Relaxed structures: Pm-3m KZnF3(100) on Pm-3m BaSnO3(110)

3 cells of KZnF3(100) on 2 of BaSnO3(110), with [010] along [001]; the film is strained by +2.2% and −3.6% in the plane and +0.9% along its normal. The learned potential PET-MAD placed the film on the substrate, for up to three pairs of terminations. DFT then relaxed up to 6 Å on each side of the interface, with the rest of the substrate held and the rest of the film rigid, and the same atoms of each slab alone.

The interface (14 Ba, 45 F, 15 K, 42 O, 14 Sn and 15 Zn atoms), relaxed in r2SCAN+rVV10:
145
Lattice="4.1233 0 0 0 11.6624 0 0 0 53.76" pbc="T T F"
O 2.063 4.471 6.926
O 2.063 10.302 6.926
Ba 0.001 5.684 7.934
Ba 0.001 11.515 7.934
O 0.001 2.621 8.078
O 0.001 8.452 8.078
Sn 2.063 2.974 8.175
Sn 2.063 8.805 8.175
O 2.062 1.304 9.373
O 2.062 7.136 9.373
O 2.058 4.23 9.746
O 2.058 10.061 9.746
O 4.123 0.017 11.005
Sn 2.061 5.826 11.009
O 4.123 5.848 11.005
Sn 2.061 11.657 11.009
Ba 4.121 2.889 11.056
Ba 4.121 8.72 11.056
O 2.062 1.458 12.478
O 2.062 4.373 12.478
O 2.062 7.289 12.478
O 2.062 10.205 12.478
Ba 0 0 13.936
O 0 2.916 13.936
Sn 2.062 2.916 13.936
Ba 0 5.831 13.936
O 0 8.747 13.936
Sn 2.062 8.747 13.936
O 2.062 1.458 15.394
O 2.062 4.373 15.394
O 2.062 7.289 15.394
O 2.062 10.205 15.394
O 0 0 16.851
Sn 2.062 0 16.851
Ba 0 2.916 16.851
O 0 5.831 16.851
Sn 2.062 5.831 16.851
Ba 0 8.747 16.851
O 2.062 1.458 18.309
O 2.062 4.373 18.309
O 2.062 7.289 18.309
O 2.062 10.205 18.309
Ba 0 0 19.767
O 0 2.916 19.767
Sn 2.062 2.916 19.767
Ba 0 5.831 19.767
O 0 8.747 19.767
Sn 2.062 8.747 19.767
O 2.062 1.458 21.225
O 2.062 4.373 21.225
O 2.062 7.289 21.225
O 2.062 10.205 21.225
O 0 0.008 22.686
Ba 0 2.9 22.666
O 0 5.833 22.679
Sn 2.061 5.832 22.677
Ba 0 8.744 22.667
Sn 2.061 11.66 22.686
O 2.061 4.384 24.118
O 2.061 10.156 24.062
O 2.061 1.399 24.197
O 2.061 7.196 24.217
O 4.123 2.831 25.463
Sn 2.061 2.942 25.531
O 4.123 8.617 25.501
Sn 2.061 8.743 25.524
Ba 4.123 5.766 25.688
Ba 4.122 11.634 25.715
O 2.061 10.255 26.817
F 2.06 1.401 27.035
O 2.061 4.239 27.078
F 2.061 7.254 27.078
Zn 2.061 5.776 28.477
F 4.122 6.079 28.515
Zn 2.059 2.75 28.554
Zn 2.06 10.137 28.613
F 4.121 2.356 28.775
F 4.122 10.3 28.833
F 2.059 4.304 29.703
F 2.06 6.654 30.494
F 2.06 10.041 30.509
F 2.059 1.962 30.611
K 4.122 8.15 30.582
K 4.121 0.431 30.698
K 4.121 4.189 30.882
Zn 2.059 6.232 32.533
Zn 2.059 2.288 32.603
F 2.059 4.269 32.617
F 4.121 6.223 32.587
Zn 2.059 10.077 32.628
F 4.121 10.077 32.561
F 2.059 0.329 32.697
F 4.121 2.291 32.688
F 2.059 8.164 32.699
K 4.121 0.366 34.636
F 2.059 2.309 34.636
K 4.121 4.253 34.636
F 2.059 6.197 34.636
K 4.121 8.141 34.636
F 2.059 10.084 34.636
F 2.059 0.366 36.672
Zn 2.059 2.309 36.672
F 4.121 2.309 36.672
F 2.059 4.253 36.672
Zn 2.059 6.197 36.672
F 4.121 6.197 36.672
F 2.059 8.141 36.672
Zn 2.059 10.084 36.672
F 4.121 10.084 36.672
K 4.121 0.366 38.707
F 2.059 2.309 38.707
K 4.121 4.253 38.707
F 2.059 6.197 38.707
K 4.121 8.141 38.707
F 2.059 10.084 38.707
F 2.059 0.366 40.742
Zn 2.059 2.309 40.742
F 4.121 2.309 40.742
F 2.059 4.253 40.742
Zn 2.059 6.197 40.742
F 4.121 6.197 40.742
F 2.059 8.141 40.742
Zn 2.059 10.084 40.742
F 4.121 10.084 40.742
K 4.119 0.362 42.739
K 4.119 4.25 42.739
K 4.119 8.137 42.739
F 2.058 2.309 42.771
F 2.058 6.196 42.771
F 2.058 10.084 42.771
F 2.054 0.366 44.766
Zn 2.054 2.31 44.818
F 4.117 2.308 44.774
F 2.054 4.254 44.766
Zn 2.054 6.197 44.818
F 4.117 6.196 44.774
F 2.054 8.141 44.766
Zn 2.054 10.085 44.818
F 4.117 10.083 44.774
K 4.118 0.365 46.666
K 4.118 4.253 46.666
K 4.118 8.14 46.666
F 2.054 2.309 46.822
F 2.054 6.196 46.822
F 2.054 10.084 46.822

The strained slab of Pm-3m KZnF3(100) alone (45 F, 15 K and 15 Zn atoms), relaxed in r2SCAN+rVV10:
75
Lattice="4.1233 0 0 0 11.6624 0 0 0 32" pbc="T T F"
F 2.055 0.36 6.787
F 2.055 4.247 6.787
F 2.056 8.135 6.79
Zn 2.056 2.303 6.976
F 4.117 2.304 6.978
Zn 2.056 6.191 6.976
F 4.118 6.191 6.977
Zn 2.057 10.079 6.977
F 4.118 10.079 6.977
K 4.12 0.36 8.91
K 4.119 4.247 8.91
K 4.118 8.133 8.91
F 2.057 2.303 8.963
F 2.057 6.189 8.963
F 2.057 10.08 8.963
F 2.057 0.359 10.978
Zn 2.058 2.303 10.995
F 4.12 2.303 10.984
F 2.057 4.246 10.978
Zn 2.058 6.19 10.995
F 4.12 6.19 10.984
F 2.058 8.133 10.976
Zn 2.058 10.077 10.995
F 4.12 10.077 10.985
K 4.122 0.358 13.014
F 2.06 2.302 13.014
K 4.122 4.245 13.014
F 2.06 6.189 13.014
K 4.122 8.133 13.014
F 2.06 10.077 13.014
F 2.06 0.358 15.049
Zn 2.06 2.302 15.049
F 4.122 2.302 15.049
F 2.06 4.245 15.049
Zn 2.06 6.189 15.049
F 4.122 6.189 15.049
F 2.06 8.133 15.049
Zn 2.06 10.077 15.049
F 4.122 10.077 15.049
K 4.122 0.358 17.084
F 2.06 2.302 17.084
K 4.122 4.245 17.084
F 2.06 6.189 17.084
K 4.122 8.133 17.084
F 2.06 10.077 17.084
F 2.06 0.358 19.119
Zn 2.06 2.302 19.119
F 4.122 2.302 19.119
F 2.06 4.245 19.119
Zn 2.06 6.189 19.119
F 4.122 6.189 19.119
F 2.06 8.133 19.119
Zn 2.06 10.077 19.119
F 4.122 10.077 19.119
K 4.12 0.354 21.117
F 2.059 2.301 21.148
K 4.12 4.242 21.117
F 2.059 6.188 21.148
K 4.12 8.129 21.117
F 2.059 10.076 21.148
F 2.055 0.358 23.144
F 2.055 4.246 23.144
F 2.055 8.134 23.144
Zn 2.055 2.302 23.195
F 4.118 2.3 23.151
Zn 2.055 6.19 23.195
F 4.118 6.188 23.151
Zn 2.055 10.077 23.195
F 4.118 10.075 23.151
K 4.119 0.357 25.043
K 4.119 4.245 25.043
K 4.119 8.132 25.043
F 2.055 2.301 25.199
F 2.055 6.189 25.199
F 2.055 10.076 25.199

The interface (14 Ba, 45 F, 15 K, 42 O, 14 Sn and 15 Zn atoms), relaxed in r2SCAN+rVV10:
145
Lattice="4.1233 0 0 0 11.6624 0 0 0 53.76" pbc="T T F"
O 2.063 4.471 6.645
O 2.063 10.302 6.645
Ba 0.001 5.684 7.653
Ba 0.001 11.515 7.653
O 0.001 2.621 7.797
O 0.001 8.452 7.797
Sn 2.063 2.974 7.894
Sn 2.063 8.805 7.894
O 2.062 1.304 9.093
O 2.062 7.136 9.093
O 2.058 4.23 9.465
O 2.058 10.061 9.465
O 4.123 0.017 10.724
Sn 2.061 5.826 10.728
O 4.123 5.848 10.724
Sn 2.061 11.657 10.728
Ba 4.121 2.889 10.775
Ba 4.121 8.72 10.775
O 2.062 1.458 12.197
O 2.062 4.373 12.197
O 2.062 7.289 12.197
O 2.062 10.205 12.197
Ba 0 0 13.655
O 0 2.916 13.655
Sn 2.062 2.916 13.655
Ba 0 5.831 13.655
O 0 8.747 13.655
Sn 2.062 8.747 13.655
O 2.062 1.458 15.113
O 2.062 4.373 15.113
O 2.062 7.289 15.113
O 2.062 10.205 15.113
O 0 0 16.571
Sn 2.062 0 16.571
Ba 0 2.916 16.571
O 0 5.831 16.571
Sn 2.062 5.831 16.571
Ba 0 8.747 16.571
O 2.062 1.458 18.028
O 2.062 4.373 18.028
O 2.062 7.289 18.028
O 2.062 10.205 18.028
Ba 0 0 19.486
O 0 2.916 19.486
Sn 2.062 2.916 19.486
Ba 0 5.831 19.486
O 0 8.747 19.486
Sn 2.062 8.747 19.486
O 2.062 1.458 20.944
O 2.062 4.373 20.944
O 2.062 7.289 20.944
O 2.062 10.205 20.944
Ba 0 2.91 22.339
O 0 0.016 22.403
Sn 2.062 5.833 22.431
O 0 5.863 22.378
Ba 0 8.715 22.358
Sn 2.062 11.656 22.414
O 2.062 4.213 23.634
O 2.062 10.059 23.666
O 2.063 1.253 24.073
O 2.063 7.113 24.084
Sn 2.063 2.958 25.172
Sn 2.063 8.81 25.217
O 0.001 2.671 25.272
O 0.001 8.501 25.355
Ba 0.002 11.554 25.578
Ba 0.002 5.721 25.739
O 2.064 4.385 26.486
O 2.064 10.26 26.525
F 0.009 6.008 28.51
F 0.012 1.635 28.662
K 2.069 3.736 28.893
K 2.068 7.929 28.859
F 0.009 9.709 28.858
K 2.072 11.47 28.966
F 0.009 3.835 30.577
Zn 0.01 5.786 30.602
F 2.071 5.777 30.638
Zn 0.011 1.866 30.685
F 2.073 1.879 30.763
F 0.01 7.698 30.794
Zn 0.01 9.658 30.81
F 2.071 9.642 30.885
F 0.01 11.611 30.933
F 0.012 1.973 32.742
F 0.011 5.721 32.708
K 2.076 3.844 32.767
K 2.074 7.678 32.789
F 0.012 9.62 32.799
K 2.072 11.621 32.816
Zn 0.013 1.885 34.784
F 2.075 1.885 34.784
F 0.013 3.829 34.784
Zn 0.013 5.772 34.784
F 2.075 5.772 34.784
F 0.013 7.716 34.784
Zn 0.013 9.66 34.784
F 2.075 9.66 34.784
F 0.013 11.604 34.784
F 0.013 1.885 36.819
K 2.075 3.829 36.819
F 0.013 5.772 36.819
K 2.075 7.716 36.819
F 0.013 9.66 36.819
K 2.075 11.604 36.819
Zn 0.013 1.885 38.854
F 2.075 1.885 38.854
F 0.013 3.829 38.854
Zn 0.013 5.772 38.854
F 2.075 5.772 38.854
F 0.013 7.716 38.854
Zn 0.013 9.66 38.854
F 2.075 9.66 38.854
F 0.013 11.604 38.854
F 0.013 1.885 40.889
K 2.075 3.829 40.889
F 0.013 5.772 40.889
K 2.075 7.716 40.889
F 0.013 9.66 40.889
K 2.075 11.604 40.889
Zn 0.01 1.887 42.911
F 2.072 1.885 42.915
F 0.01 3.83 42.918
Zn 0.01 5.774 42.911
F 2.072 5.773 42.915
F 0.01 7.718 42.918
Zn 0.01 9.662 42.911
F 2.072 9.66 42.915
F 0.01 11.606 42.918
F 0.009 1.885 44.94
F 0.009 5.772 44.94
F 0.009 9.66 44.94
K 2.07 3.828 44.995
K 2.07 7.716 44.995
K 2.07 11.603 44.995
Zn 0.007 1.888 46.934
F 2.069 1.887 46.928
Zn 0.007 5.775 46.934
F 2.069 5.774 46.928
Zn 0.007 9.663 46.934
F 2.069 9.661 46.928
F 0.006 3.83 47.102
F 0.006 7.718 47.102
F 0.006 11.605 47.102

The strained slab of Pm-3m KZnF3(100) alone (45 F, 15 K and 15 Zn atoms), relaxed in r2SCAN+rVV10:
75
Lattice="4.1233 0 0 0 11.6624 0 0 0 32" pbc="T T F"
F 0.014 1.894 6.801
F 0.014 5.782 6.801
F 0.014 9.669 6.801
K 2.076 3.837 6.958
K 2.076 7.725 6.958
K 2.076 11.612 6.958
Zn 0.014 1.895 8.806
F 2.077 1.893 8.846
Zn 0.014 5.782 8.806
F 2.077 5.78 8.846
Zn 0.014 9.67 8.806
F 2.077 9.668 8.846
F 0.015 3.838 8.854
F 0.015 7.726 8.854
F 0.015 11.613 8.854
F 0.017 1.894 10.851
K 2.079 3.837 10.882
F 0.017 5.781 10.851
K 2.079 7.725 10.882
F 0.017 9.668 10.851
K 2.079 11.612 10.882
Zn 0.018 1.895 12.88
F 2.079 1.895 12.88
F 0.018 3.839 12.88
Zn 0.018 5.782 12.88
F 2.079 5.782 12.88
F 0.018 7.726 12.88
Zn 0.018 9.67 12.88
F 2.079 9.67 12.88
F 0.018 11.614 12.88
F 0.018 1.895 14.915
K 2.079 3.839 14.915
F 0.018 5.782 14.915
K 2.079 7.726 14.915
F 0.018 9.67 14.915
K 2.079 11.614 14.915
Zn 0.018 1.895 16.95
F 2.079 1.895 16.95
F 0.018 3.839 16.95
Zn 0.018 5.782 16.95
F 2.079 5.782 16.95
F 0.018 7.726 16.95
Zn 0.018 9.67 16.95
F 2.079 9.67 16.95
F 0.018 11.614 16.95
F 0.018 1.895 18.985
K 2.079 3.839 18.985
F 0.018 5.782 18.985
K 2.079 7.726 18.985
F 0.018 9.67 18.985
K 2.079 11.614 18.985
Zn 0.015 1.897 21.008
F 2.077 1.895 21.012
F 0.015 3.84 21.014
Zn 0.015 5.784 21.008
F 2.077 5.783 21.012
F 0.015 7.728 21.014
Zn 0.015 9.672 21.008
F 2.077 9.67 21.012
F 0.015 11.615 21.014
F 0.014 1.895 23.036
F 0.014 5.782 23.036
F 0.014 9.67 23.036
K 2.075 3.838 23.092
K 2.075 7.726 23.092
K 2.075 11.613 23.092
Zn 0.012 1.898 25.031
F 2.074 1.896 25.024
Zn 0.012 5.785 25.031
F 2.074 5.784 25.024
Zn 0.012 9.673 25.031
F 2.074 9.671 25.024
F 0.011 3.84 25.198
F 0.011 7.728 25.198
F 0.011 11.615 25.198
